Relaxed structures from a DFT study of Cu(dmap)2 adsorbed on Al-terminated θ-CuAl2(001) precovered with 21.9 Cu per nm²

They can include metastable forms and reference structures, such as a clean host or a free molecule. Learned potentials proposed many of the starting structures, and made any amorphous part.

A slab (Al80C10Cu71H24N2O2), relaxed in rev-vdW-DF2 with the first 60 atoms held:
189
Lattice="13.5152 0 0 0 13.5152 0 0 0 27.5" pbc="T T F"
Al 2.275 0.068 6
Al 5.474 0.428 6
Al 13.447 2.275 6
Al 3.131 2.635 6
Al 7.681 2.771 6
Al 10.88 3.131 6
Al 5.338 4.978 6
Al 8.537 5.338 6
Al 13.087 5.474 6
Al 2.771 5.834 6
Al 10.744 7.681 6
Al 0.428 8.041 6
Al 4.978 8.177 6
Al 8.177 8.537 6
Al 2.635 10.384 6
Al 5.834 10.744 6
Al 10.384 10.88 6
Al 0.068 11.24 6
Al 8.041 13.087 6
Al 11.24 13.447 6
Cu 0 0 7.218
Cu 9.461 1.352 7.218
Cu 5.406 2.703 7.218
Cu 1.352 4.055 7.218
Cu 10.812 5.406 7.218
Cu 6.758 6.758 7.218
Cu 2.703 8.109 7.218
Cu 12.164 9.461 7.218
Cu 8.109 10.812 7.218
Cu 4.055 12.164 7.218
Al 3.987 0.924 8.435
Al 7.186 1.284 8.435
Al 11.736 1.419 8.435
Al 1.419 1.779 8.435
Al 9.393 3.627 8.435
Al 12.591 3.987 8.435
Al 3.627 4.122 8.435
Al 6.826 4.482 8.435
Al 1.284 6.33 8.435
Al 4.482 6.69 8.435
Al 9.033 6.826 8.435
Al 12.232 7.186 8.435
Al 6.69 9.033 8.435
Al 9.889 9.393 8.435
Al 0.924 9.529 8.435
Al 4.122 9.889 8.435
Al 12.096 11.736 8.435
Al 1.779 12.096 8.435
Al 6.33 12.232 8.435
Al 9.529 12.591 8.435
Cu 0 0 9.653
Cu 9.461 1.352 9.653
Cu 5.406 2.703 9.653
Cu 1.352 4.055 9.653
Cu 10.812 5.406 9.653
Cu 6.758 6.758 9.653
Cu 2.703 8.109 9.653
Cu 12.164 9.461 9.653
Cu 8.109 10.812 9.653
Cu 4.055 12.164 9.653
Al 2.286 0.111 10.609
Al 0.416 8.07 10.646
Al 7.703 2.717 10.732
Al 2.813 5.848 10.72
Al 4.948 8.179 10.691
Al 11.278 13.441 10.724
Al 13.081 5.396 10.773
Al 8.601 5.496 10.802
Al 2.573 10.424 10.796
Al 10.366 10.751 10.811
Al 5.832 10.868 10.776
Al 5.523 0.446 10.869
Al 13.443 2.261 10.864
Al 3.238 2.708 10.916
Al 10.882 3.152 10.912
Al 5.518 4.964 10.86
Al 10.735 7.675 10.937
Al 0.044 11.224 10.857
Al 8.139 8.577 10.966
Al 8.095 13.069 10.953
Cu 2.501 8.134 12.112
Cu 9.486 1.401 12.181
Cu 1.373 3.964 12.157
Cu 10.86 5.443 12.233
Cu 12.183 9.339 12.21
Cu 3.886 12.301 12.153
Cu 0.171 13.502 12.159
Cu 5.563 2.778 12.286
Cu 6.761 6.841 12.254
Cu 8.021 10.816 12.277
Cu 3.829 4.692 12.602
Cu 5.777 9.304 12.633
Cu 10.119 12.399 12.603
Cu 7.861 4.139 12.668
Cu 13.296 6.98 12.654
Cu 2.501 1.046 12.786
Al 11.63 0.835 13.343
Al 4.496 7.306 13.448
Al 3.426 10.091 13.378
Al 12.515 11.553 13.393
Al 1.922 6.062 13.488
Al 10.073 9.97 13.539
Al 5.908 11.615 13.548
Al 4.795 0.667 13.555
Al 12.823 4.625 13.588
Al 7.524 1.79 13.708
Al 0.526 2.135 13.66
Al 8.853 6.224 13.658
Al 0.707 9.161 13.745
Al 10.179 3.474 13.775
Al 1.788 12.316 13.768
Al 11.34 7.432 13.93
Al 5.913 5.015 13.951
Al 7.599 8.698 13.984
Al 3.217 2.944 14.239
Al 8.349 12.512 14.251
Cu 9.745 1.069 14.835
Cu 13.258 0.156 15.095
Cu 12.164 2.531 15.139
Cu 5.656 2.577 15.107
Cu 7.957 4.113 15.095
Cu 3.617 5.42 15.096
Cu 0.227 6.63 15.134
Cu 2.678 7.963 15.074
Cu 5.011 9.545 15.13
Cu 10.857 12.257 15.081
Cu 1.207 4.256 15.313
Cu 4.209 12.01 15.35
Cu 6.335 0.095 15.364
Cu 9.494 8.104 15.417
Cu 2.272 10.404 15.518
Cu 11.526 9.76 15.559
Cu 13.498 11.279 15.615
Cu 5.218 7.219 15.815
Cu 9.052 10.499 15.798
Cu 3.871 0.925 15.865
Cu 1.559 1.811 15.892
Cu 7.543 6.476 15.915
Cu 6.68 11.237 15.907
Cu 12.164 4.876 15.979
Cu 9.859 5.716 16.025
Cu 0.312 8.863 16.129
Cu 1.939 12.87 16.123
Cu 10.067 3.297 16.244
Cu 7.864 1.882 16.293
Cu 11.743 7.368 16.346
Cu 7.126 8.861 16.332
Cu 5.753 4.761 16.352
Cu 3.518 3.336 16.61
Cu 8.608 12.891 16.576
Cu 7.974 4.48 17.475
O 9.116 2.417 17.792
H 10.566 0.948 17.904
O 4.796 4.079 17.919
H 3.609 6.548 18.118
H 10.007 10.967 18.402
H 10.977 12.455 18.475
C 9.91 1.529 18.587
H 6.008 6.511 18.62
N 8.873 12.741 18.644
H 2.535 5.28 18.758
H 7.641 11.024 18.751
C 10.099 11.946 18.894
H 11.396 3.051 18.956
C 3.457 5.847 18.957
H 6.792 12.574 18.997
C 4.641 4.889 19.07
C 7.714 12.018 19.214
C 8.992 0.544 19.322
H 8.311 6.754 19.301
H 7.987 0.988 19.366
N 7.205 4.952 19.363
C 5.913 5.7 19.364
C 10.802 2.326 19.531
H 6.397 3.036 19.722
H 4.448 4.207 19.925
H 9.222 5.337 19.892
C 8.248 5.845 19.916
H 3.317 6.429 19.882
H 10.242 11.8 19.983
H 11.495 1.657 20.066
C 7.096 3.738 20.194
H 10.211 2.877 20.28
H 8.082 3.266 20.263
H 7.83 11.905 20.309
H 9.336 0.369 20.363
H 5.786 6.166 20.364
H 8.01 6.127 20.96
H 6.742 3.989 21.213

A slab (Al80C10Cu71H24N2O2), relaxed in rev-vdW-DF2 with the first 60 atoms held:
189
Lattice="13.5152 0 0 0 13.5152 0 0 0 27.5" pbc="T T F"
Al 2.275 0.068 6
Al 5.474 0.428 6
Al 13.447 2.275 6
Al 3.131 2.635 6
Al 7.681 2.771 6
Al 10.88 3.131 6
Al 5.338 4.978 6
Al 8.537 5.338 6
Al 13.087 5.474 6
Al 2.771 5.834 6
Al 10.744 7.681 6
Al 0.428 8.041 6
Al 4.978 8.177 6
Al 8.177 8.537 6
Al 2.635 10.384 6
Al 5.834 10.744 6
Al 10.384 10.88 6
Al 0.068 11.24 6
Al 8.041 13.087 6
Al 11.24 13.447 6
Cu 0 0 7.218
Cu 9.461 1.352 7.218
Cu 5.406 2.703 7.218
Cu 1.352 4.055 7.218
Cu 10.812 5.406 7.218
Cu 6.758 6.758 7.218
Cu 2.703 8.109 7.218
Cu 12.164 9.461 7.218
Cu 8.109 10.812 7.218
Cu 4.055 12.164 7.218
Al 3.987 0.924 8.435
Al 7.186 1.284 8.435
Al 11.736 1.419 8.435
Al 1.419 1.779 8.435
Al 9.393 3.627 8.435
Al 12.591 3.987 8.435
Al 3.627 4.122 8.435
Al 6.826 4.482 8.435
Al 1.284 6.33 8.435
Al 4.482 6.69 8.435
Al 9.033 6.826 8.435
Al 12.232 7.186 8.435
Al 6.69 9.033 8.435
Al 9.889 9.393 8.435
Al 0.924 9.529 8.435
Al 4.122 9.889 8.435
Al 12.096 11.736 8.435
Al 1.779 12.096 8.435
Al 6.33 12.232 8.435
Al 9.529 12.591 8.435
Cu 0 0 9.653
Cu 9.461 1.352 9.653
Cu 5.406 2.703 9.653
Cu 1.352 4.055 9.653
Cu 10.812 5.406 9.653
Cu 6.758 6.758 9.653
Cu 2.703 8.109 9.653
Cu 12.164 9.461 9.653
Cu 8.109 10.812 9.653
Cu 4.055 12.164 9.653
Al 3.121 2.583 10.594
Al 4.971 8.199 10.592
Al 11.238 13.467 10.636
Al 5.361 4.964 10.693
Al 8.516 5.385 10.742
Al 2.727 5.852 10.701
Al 5.486 0.416 10.838
Al 7.619 2.69 10.762
Al 13.103 5.385 10.763
Al 0.483 8.087 10.767
Al 2.621 10.382 10.842
Al 5.877 10.82 10.77
Al 2.234 13.45 10.786
Al 0.003 2.282 10.922
Al 10.795 3.168 10.936
Al 10.813 7.643 10.937
Al 8.155 8.511 10.924
Al 10.416 10.923 10.899
Al 0.047 11.237 10.877
Al 8.065 13.089 10.898
Cu 2.806 8.146 12.142
Cu 4.062 12.103 12.139
Cu 9.4 1.346 12.247
Cu 5.195 2.666 12.159
Cu 1.606 3.91 12.221
Cu 10.8 5.405 12.213
Cu 6.501 6.871 12.208
Cu 12.231 9.434 12.2
Cu 8.076 10.847 12.219
Cu 0.075 13.464 12.233
Cu 13.019 6.911 12.639
Cu 2.748 1.443 12.663
Cu 8.481 3.893 12.664
Cu 3.998 5.262 12.661
Cu 5.3 9.315 12.654
Cu 11.003 12.773 12.882
Al 11.827 1.621 12.977
Al 9.852 9.274 13.056
Al 8.676 6.294 13.442
Al 7.254 1.873 13.523
Al 12.946 4.488 13.476
Al 1.839 6.135 13.514
Al 4.83 0.529 13.57
Al 6.197 4.647 13.554
Al 3.22 10.177 13.629
Al 0.741 8.832 13.653
Al 13 11.36 13.717
Al 6.068 11.479 13.666
Al 2.058 12.735 13.68
Al 8.602 12.912 13.811
Al 0.837 2.057 13.926
Al 4.504 7.276 13.962
Al 7.16 8.587 14.006
Al 3.502 3.397 14.103
Al 10.363 3.647 14.074
Al 11.266 6.856 14.27
Cu 11.671 9.37 14.747
Cu 12.814 0.1 14.838
Cu 8.496 10.562 14.777
Cu 10.387 0.904 14.956
Cu 10.704 11.783 15.03
Cu 7.788 3.935 15.25
Cu 0.191 6.68 15.207
Cu 9.313 8.065 15.187
Cu 5.01 9.494 15.238
Cu 1.526 10.739 15.215
Cu 6.475 13.467 15.196
Cu 3.142 1.105 15.284
Cu 12.337 2.591 15.278
Cu 4.059 12.105 15.255
Cu 5.554 2.36 15.36
Cu 2.571 8.282 15.383
Cu 0.941 4.273 15.508
Cu 7.149 6.382 15.48
Cu 2.944 5.804 15.706
Cu 8.172 1.595 15.791
Cu 5.194 4.795 15.815
Cu 11.965 4.948 15.835
Cu 9.575 5.586 15.775
Cu 0.154 8.931 16.125
Cu 6.476 11.212 16.107
Cu 1.42 13.004 16.064
Cu 1.027 1.905 16.328
Cu 10.027 3.151 16.32
Cu 4.967 7.272 16.304
Cu 12.871 11.377 16.253
Cu 8.67 12.632 16.301
Cu 3.136 3.357 16.421
Cu 7.175 8.796 16.471
Cu 11.549 7.495 16.552
Cu 10.099 9.969 16.647
O 11.382 11.257 17.572
O 8.776 8.849 17.702
H 10.742 0.389 18.007
H 8.598 1.535 18.235
H 9.467 6.257 18.334
H 7.106 0.568 18.426
N 8.902 12.951 18.374
H 11.582 5.149 18.46
H 13.086 6.096 18.624
N 11.303 7.248 18.603
H 13.059 13.132 18.601
C 8.155 0.661 18.74
C 10.333 13.179 18.733
H 8.745 10.878 18.804
C 11.249 11.952 18.799
H 7.15 7.037 18.891
H 7.234 11.796 18.93
C 12.044 6.014 18.959
C 9.879 7.041 18.996
C 8.943 8.257 18.976
H 11.48 9.324 18.998
H 12.989 8.399 19.115
C 8.314 11.829 19.134
C 11.912 8.377 19.337
C 12.622 12.4 19.3
H 13.298 11.535 19.354
C 7.585 7.824 19.53
H 6.896 8.681 19.531
H 10.825 11.254 19.553
H 10.357 0.133 19.739
H 9.364 9.018 19.669
H 8.2 0.823 19.835
H 9.873 6.647 20.035
H 12.017 5.855 20.055
H 8.468 11.967 20.223
H 12.56 12.861 20.299
H 11.771 8.258 20.429
H 7.667 7.44 20.558

A slab (Al80C10Cu71H24N2O2), relaxed in rev-vdW-DF2 with the first 60 atoms held:
189
Lattice="13.5152 0 0 0 13.5152 0 0 0 27.5" pbc="T T F"
Al 2.275 0.068 6
Al 5.474 0.428 6
Al 13.447 2.275 6
Al 3.131 2.635 6
Al 7.681 2.771 6
Al 10.88 3.131 6
Al 5.338 4.978 6
Al 8.537 5.338 6
Al 13.087 5.474 6
Al 2.771 5.834 6
Al 10.744 7.681 6
Al 0.428 8.041 6
Al 4.978 8.177 6
Al 8.177 8.537 6
Al 2.635 10.384 6
Al 5.834 10.744 6
Al 10.384 10.88 6
Al 0.068 11.24 6
Al 8.041 13.087 6
Al 11.24 13.447 6
Cu 0 0 7.218
Cu 9.461 1.352 7.218
Cu 5.406 2.703 7.218
Cu 1.352 4.055 7.218
Cu 10.812 5.406 7.218
Cu 6.758 6.758 7.218
Cu 2.703 8.109 7.218
Cu 12.164 9.461 7.218
Cu 8.109 10.812 7.218
Cu 4.055 12.164 7.218
Al 3.987 0.924 8.435
Al 7.186 1.284 8.435
Al 11.736 1.419 8.435
Al 1.419 1.779 8.435
Al 9.393 3.627 8.435
Al 12.591 3.987 8.435
Al 3.627 4.122 8.435
Al 6.826 4.482 8.435
Al 1.284 6.33 8.435
Al 4.482 6.69 8.435
Al 9.033 6.826 8.435
Al 12.232 7.186 8.435
Al 6.69 9.033 8.435
Al 9.889 9.393 8.435
Al 0.924 9.529 8.435
Al 4.122 9.889 8.435
Al 12.096 11.736 8.435
Al 1.779 12.096 8.435
Al 6.33 12.232 8.435
Al 9.529 12.591 8.435
Cu 0 0 9.653
Cu 9.461 1.352 9.653
Cu 5.406 2.703 9.653
Cu 1.352 4.055 9.653
Cu 10.812 5.406 9.653
Cu 6.758 6.758 9.653
Cu 2.703 8.109 9.653
Cu 12.164 9.461 9.653
Cu 8.109 10.812 9.653
Cu 4.055 12.164 9.653
Al 3.129 2.601 10.615
Al 4.984 8.2 10.633
Al 11.228 13.434 10.642
Al 7.639 2.73 10.729
Al 5.396 4.979 10.686
Al 13.09 5.419 10.72
Al 2.758 5.844 10.709
Al 2.216 13.469 10.746
Al 5.5 0.433 10.835
Al 8.537 5.475 10.789
Al 0.477 8.08 10.799
Al 2.611 10.409 10.812
Al 5.849 10.835 10.762
Al 8.197 8.541 10.925
Al 10.386 10.832 10.901
Al 0.028 11.21 10.871
Al 8.061 13.059 10.878
Al 0.012 2.271 10.962
Al 10.76 3.186 10.962
Al 10.778 7.659 10.961
Cu 5.282 2.704 12.13
Cu 4.053 12.224 12.118
Cu 9.363 1.299 12.227
Cu 6.634 6.929 12.213
Cu 2.818 8.193 12.155
Cu 12.194 9.335 12.241
Cu 8 10.769 12.228
Cu 0.016 13.416 12.225
Cu 1.625 3.89 12.301
Cu 10.797 5.445 12.283
Cu 2.674 1.407 12.629
Cu 8.597 3.875 12.598
Cu 4.105 5.34 12.672
Cu 13.109 6.793 12.7
Cu 5.478 9.328 12.685
Al 11.755 1.535 12.949
Cu 10.891 12.607 12.851
Al 12.808 4.232 13.252
Al 6.323 4.67 13.468
Al 1.966 6.21 13.485
Al 8.739 6.264 13.544
Al 10.055 10.013 13.53
Al 3.281 10.237 13.519
Al 4.811 0.648 13.577
Al 7.319 1.911 13.571
Al 2.031 12.697 13.618
Al 0.702 8.839 13.724
Al 12.918 11.279 13.683
Al 6.01 11.573 13.671
Al 8.523 12.798 13.737
Al 7.497 8.818 13.894
Al 3.557 3.358 13.977
Al 4.695 7.327 13.984
Al 0.872 1.786 14.153
Al 10.282 3.612 14.228
Al 11.306 7.332 14.152
Cu 12.622 0.043 14.792
Cu 10.194 0.966 14.907
Cu 1.101 4.22 14.934
Cu 6.429 0.045 15.217
Cu 12.285 2.515 15.175
Cu 7.896 4.055 15.192
Cu 0.318 6.66 15.213
Cu 4.959 9.648 15.214
Cu 1.622 10.8 15.189
Cu 10.702 11.955 15.207
Cu 4.033 12.182 15.229
Cu 3.137 1.211 15.31
Cu 2.654 8.394 15.27
Cu 5.589 2.53 15.355
Cu 9.296 8.023 15.385
Cu 5.068 5.024 15.547
Cu 7.152 6.466 15.492
Cu 12.086 4.917 15.64
Cu 11.332 9.577 15.587
Cu 9.733 5.657 15.838
Cu 2.772 5.954 15.847
Cu 8.854 10.405 15.794
Cu 8.054 1.734 15.94
Cu 1.323 13.204 15.949
Cu 6.576 11.277 16.105
Cu 12.97 11.459 16.129
Cu 0.252 9 16.199
Cu 8.596 12.838 16.186
Cu 3.224 3.535 16.311
Cu 4.879 7.392 16.336
Cu 6.994 8.803 16.311
Cu 10.037 3.18 16.517
Cu 1.122 2.198 16.55
Cu 11.685 7.179 16.569
Cu 0.588 5.028 17.193
H 12.111 1.874 17.633
O 12.839 8.225 17.74
O 0.248 3.087 18.041
H 1.835 7.811 18.311
C 12.593 2.403 18.491
H 3.199 5.898 18.483
H 10.265 0.99 18.649
N 10.147 3.109 18.579
H 11.784 4.394 18.613
H 8.235 4.004 18.749
H 9.601 5.15 18.735
H 8.628 1.665 18.814
H 0.843 10.133 18.936
C 11.54 3.4 19.017
H 0.198 0.645 19.059
C 9.681 1.804 19.095
C 9.26 4.173 19.105
N 1.157 5.966 19.067
C 1.192 7.452 19.134
C 13.37 8.2 19.053
H 2.56 4.384 19.191
C 2.544 5.482 19.262
H 12.64 10.202 19.407
C 13.014 1.358 19.522
C 0.06 9.638 19.534
H 12.626 7.718 19.714
H 12.157 0.792 19.919
H 11.558 3.456 20.126
H 12.819 5.72 20.079
H 1.682 7.729 20.092
H 9.773 1.769 20.198
H 9.273 4.173 20.212
H 0.427 4.338 20.169
C 0.355 5.431 20.184
H 2.923 5.789 20.257
H 0.014 1.846 20.365
H 0.353 9.671 20.595
H 0.738 5.816 21.15

A slab (Al80C10Cu71H24N2O2), relaxed in rev-vdW-DF2 with the first 60 atoms held:
189
Lattice="13.5152 0 0 0 13.5152 0 0 0 27.5" pbc="T T F"
Al 2.275 0.068 6
Al 5.474 0.428 6
Al 13.447 2.275 6
Al 3.131 2.635 6
Al 7.681 2.771 6
Al 10.88 3.131 6
Al 5.338 4.978 6
Al 8.537 5.338 6
Al 13.087 5.474 6
Al 2.771 5.834 6
Al 10.744 7.681 6
Al 0.428 8.041 6
Al 4.978 8.177 6
Al 8.177 8.537 6
Al 2.635 10.384 6
Al 5.834 10.744 6
Al 10.384 10.88 6
Al 0.068 11.24 6
Al 8.041 13.087 6
Al 11.24 13.447 6
Cu 0 0 7.218
Cu 9.461 1.352 7.218
Cu 5.406 2.703 7.218
Cu 1.352 4.055 7.218
Cu 10.812 5.406 7.218
Cu 6.758 6.758 7.218
Cu 2.703 8.109 7.218
Cu 12.164 9.461 7.218
Cu 8.109 10.812 7.218
Cu 4.055 12.164 7.218
Al 3.987 0.924 8.435
Al 7.186 1.284 8.435
Al 11.736 1.419 8.435
Al 1.419 1.779 8.435
Al 9.393 3.627 8.435
Al 12.591 3.987 8.435
Al 3.627 4.122 8.435
Al 6.826 4.482 8.435
Al 1.284 6.33 8.435
Al 4.482 6.69 8.435
Al 9.033 6.826 8.435
Al 12.232 7.186 8.435
Al 6.69 9.033 8.435
Al 9.889 9.393 8.435
Al 0.924 9.529 8.435
Al 4.122 9.889 8.435
Al 12.096 11.736 8.435
Al 1.779 12.096 8.435
Al 6.33 12.232 8.435
Al 9.529 12.591 8.435
Cu 0 0 9.653
Cu 9.461 1.352 9.653
Cu 5.406 2.703 9.653
Cu 1.352 4.055 9.653
Cu 10.812 5.406 9.653
Cu 6.758 6.758 9.653
Cu 2.703 8.109 9.653
Cu 12.164 9.461 9.653
Cu 8.109 10.812 9.653
Cu 4.055 12.164 9.653
Al 2.299 0.12 10.61
Al 0.42 8.075 10.611
Al 7.691 2.716 10.743
Al 13.08 5.428 10.736
Al 2.787 5.863 10.748
Al 4.934 8.163 10.705
Al 10.388 10.787 10.743
Al 11.277 13.438 10.718
Al 13.451 2.282 10.84
Al 5.508 4.956 10.823
Al 8.581 5.482 10.828
Al 2.596 10.413 10.813
Al 5.814 10.843 10.758
Al 0.076 11.216 10.83
Al 5.505 0.462 10.884
Al 10.882 3.132 10.886
Al 10.714 7.678 10.946
Al 8.076 13.085 10.929
Al 3.237 2.723 10.973
Al 8.105 8.587 11.005
Cu 1.38 4.056 12.142
Cu 0.186 13.511 12.143
Cu 9.482 1.364 12.183
Cu 10.852 5.408 12.196
Cu 2.46 8.135 12.152
Cu 12.227 9.289 12.22
Cu 7.99 10.871 12.225
Cu 3.903 12.281 12.158
Cu 5.535 2.793 12.304
Cu 6.749 6.8 12.258
Cu 3.908 4.801 12.647
Cu 13.427 6.98 12.622
Cu 5.89 9.264 12.594
Cu 10.129 12.334 12.575
Cu 7.847 4.094 12.717
Cu 2.523 0.935 12.838
Al 11.629 0.814 13.321
Al 9.899 9.667 13.271
Al 12.498 11.545 13.303
Al 3.496 10.041 13.384
Al 12.827 4.617 13.539
Al 4.523 7.332 13.501
Al 5.916 11.573 13.537
Al 4.833 0.649 13.586
Al 0.565 2.165 13.587
Al 1.988 6.069 13.575
Al 7.488 1.75 13.665
Al 10.177 3.427 13.692
Al 8.842 6.172 13.674
Al 1.792 12.179 13.692
Al 11.42 7.226 13.928
Al 0.703 9.117 13.924
Al 5.966 5.028 14.027
Al 3.27 2.946 14.087
Al 8.378 12.528 14.199
Al 7.357 8.558 14.286
Cu 13.368 0.118 14.925
Cu 9.812 1.095 14.89
Cu 11.699 9.7 14.967
Cu 10.932 12.294 15.032
Cu 12.204 2.506 15.098
Cu 0.198 6.642 15.102
Cu 5.692 2.573 15.234
Cu 7.981 4.119 15.225
Cu 1.218 4.221 15.247
Cu 3.652 5.441 15.222
Cu 2.749 7.944 15.184
Cu 9.534 8.063 15.225
Cu 5.095 9.511 15.155
Cu 6.374 0.046 15.372
Cu 4.303 11.966 15.409
Cu 2.362 10.37 15.549
Cu 0.073 11.246 15.492
Cu 9.226 10.465 15.601
Cu 1.643 1.769 15.768
Cu 6.821 11.184 15.829
Cu 3.947 0.888 15.918
Cu 12.124 4.867 15.884
Cu 5.27 7.201 15.911
Cu 7.585 6.468 15.976
Cu 2.012 12.848 16.037
Cu 9.878 5.753 16.109
Cu 7.918 1.847 16.189
Cu 10.081 3.286 16.167
Cu 0.412 8.859 16.341
Cu 3.566 3.315 16.436
Cu 5.751 4.75 16.415
Cu 11.683 7.462 16.369
Cu 8.735 12.848 16.516
Cu 7.266 8.845 16.643
Cu 9.559 7.979 17.646
O 12.749 8.273 17.803
H 11.356 12.552 17.986
H 0.642 5.927 18.068
H 10.747 0.695 18.228
H 7.297 11.162 18.191
H 9.999 10.714 18.348
O 8.048 9.231 18.384
N 9.303 12.682 18.504
H 11.74 5.829 18.577
H 1.616 7.315 18.614
C 10.697 13.179 18.604
C 0.756 6.678 18.869
C 7.916 10.554 18.895
H 8.534 1.066 19
C 13.009 7.529 18.983
C 9.285 11.267 18.981
H 9.486 5.438 19.129
H 7.381 13.241 19.213
C 8.43 0.023 19.334
C 11.823 6.624 19.341
N 10.49 7.275 19.44
H 11.042 13.15 19.655
H 0.977 6.156 19.814
H 13.165 8.263 19.8
C 9.507 6.254 19.866
H 8.508 6.71 19.919
H 9.67 11.253 20.022
H 11.182 9.165 20.085
H 6.199 9.996 20.075
C 7.17 10.487 20.227
H 12.046 6.138 20.315
C 10.525 8.359 20.435
H 8.716 13.469 20.402
H 9.511 8.753 20.559
H 6.994 11.486 20.652
H 9.775 5.842 20.859
H 7.739 9.898 20.963
H 10.894 7.986 21.412

A slab (Al80Cu70), relaxed in rev-vdW-DF2 with the first 60 atoms held:
150
Lattice="13.5152 0 0 0 13.5152 0 0 0 27.5" pbc="T T F"
Al 2.275 0.068 6
Al 5.474 0.428 6
Al 13.447 2.275 6
Al 3.131 2.635 6
Al 7.681 2.771 6
Al 10.88 3.131 6
Al 5.338 4.978 6
Al 8.537 5.338 6
Al 13.087 5.474 6
Al 2.771 5.834 6
Al 10.744 7.681 6
Al 0.428 8.041 6
Al 4.978 8.177 6
Al 8.177 8.537 6
Al 2.635 10.384 6
Al 5.834 10.744 6
Al 10.384 10.88 6
Al 0.068 11.24 6
Al 8.041 13.087 6
Al 11.24 13.447 6
Cu 0 0 7.218
Cu 9.461 1.352 7.218
Cu 5.406 2.703 7.218
Cu 1.352 4.055 7.218
Cu 10.812 5.406 7.218
Cu 6.758 6.758 7.218
Cu 2.703 8.109 7.218
Cu 12.164 9.461 7.218
Cu 8.109 10.812 7.218
Cu 4.055 12.164 7.218
Al 3.987 0.924 8.435
Al 7.186 1.284 8.435
Al 11.736 1.419 8.435
Al 1.419 1.779 8.435
Al 9.393 3.627 8.435
Al 12.591 3.987 8.435
Al 3.627 4.122 8.435
Al 6.826 4.482 8.435
Al 1.284 6.33 8.435
Al 4.482 6.69 8.435
Al 9.033 6.826 8.435
Al 12.232 7.186 8.435
Al 6.69 9.033 8.435
Al 9.889 9.393 8.435
Al 0.924 9.529 8.435
Al 4.122 9.889 8.435
Al 12.096 11.736 8.435
Al 1.779 12.096 8.435
Al 6.33 12.232 8.435
Al 9.529 12.591 8.435
Cu 0 0 9.653
Cu 9.461 1.352 9.653
Cu 5.406 2.703 9.653
Cu 1.352 4.055 9.653
Cu 10.812 5.406 9.653
Cu 6.758 6.758 9.653
Cu 2.703 8.109 9.653
Cu 12.164 9.461 9.653
Cu 8.109 10.812 9.653
Cu 4.055 12.164 9.653
Al 2.291 0.108 10.613
Al 7.694 2.718 10.736
Al 2.796 5.854 10.73
Al 0.429 8.094 10.659
Al 4.945 8.171 10.694
Al 11.273 13.425 10.709
Al 13.441 2.278 10.84
Al 5.503 4.968 10.827
Al 13.081 5.431 10.759
Al 8.587 5.476 10.809
Al 2.583 10.422 10.811
Al 10.359 10.732 10.821
Al 5.832 10.864 10.776
Al 5.528 0.455 10.875
Al 10.872 3.147 10.895
Al 10.724 7.678 10.922
Al 0.055 11.22 10.858
Al 3.235 2.711 10.963
Al 8.128 8.574 10.952
Al 8.1 13.061 10.96
Cu 1.371 4.039 12.141
Cu 2.542 8.13 12.118
Cu 0.17 13.509 12.15
Cu 9.465 1.4 12.193
Cu 10.863 5.449 12.219
Cu 12.181 9.332 12.217
Cu 3.915 12.288 12.163
Cu 5.553 2.803 12.3
Cu 6.769 6.836 12.254
Cu 8.03 10.797 12.263
Cu 3.883 4.783 12.637
Cu 5.806 9.282 12.613
Cu 10.143 12.395 12.599
Cu 7.923 4.086 12.712
Cu 13.34 6.987 12.666
Cu 2.514 0.95 12.823
Al 11.622 0.857 13.316
Al 3.471 10.064 13.391
Al 12.499 11.553 13.376
Al 1.963 6.09 13.528
Al 4.55 7.32 13.535
Al 4.828 0.663 13.563
Al 0.551 2.17 13.584
Al 12.819 4.653 13.595
Al 8.858 6.227 13.65
Al 10.068 9.99 13.576
Al 5.927 11.564 13.584
Al 7.496 1.781 13.707
Al 10.216 3.453 13.725
Al 0.742 9.179 13.733
Al 1.775 12.217 13.718
Al 11.353 7.444 13.91
Al 5.97 4.995 13.961
Al 7.598 8.725 14.01
Al 3.243 2.941 14.095
Al 8.342 12.546 14.163
Cu 13.329 0.129 14.938
Cu 9.816 1.098 14.916
Cu 12.221 2.527 15.115
Cu 0.239 6.619 15.143
Cu 2.7 7.96 15.136
Cu 5.08 9.527 15.131
Cu 10.853 12.255 15.083
Cu 5.667 2.593 15.227
Cu 7.969 4.118 15.212
Cu 3.633 5.445 15.179
Cu 1.226 4.237 15.269
Cu 6.334 0.084 15.379
Cu 9.51 8.134 15.409
Cu 4.243 11.986 15.365
Cu 2.3 10.395 15.523
Cu 11.54 9.771 15.578
Cu 0.009 11.273 15.576
Cu 1.593 1.787 15.786
Cu 7.533 6.5 15.828
Cu 3.898 0.912 15.871
Cu 9.886 5.712 15.936
Cu 9.086 10.549 15.88
Cu 12.175 4.866 15.987
Cu 5.201 7.222 15.955
Cu 6.727 11.267 15.973
Cu 0.33 8.86 16.116
Cu 1.969 12.865 16.063
Cu 7.899 1.878 16.226
Cu 10.082 3.269 16.186
Cu 11.755 7.371 16.329
Cu 3.537 3.338 16.432
Cu 5.734 4.776 16.369
Cu 7.172 8.875 16.372
Cu 8.622 12.975 16.457
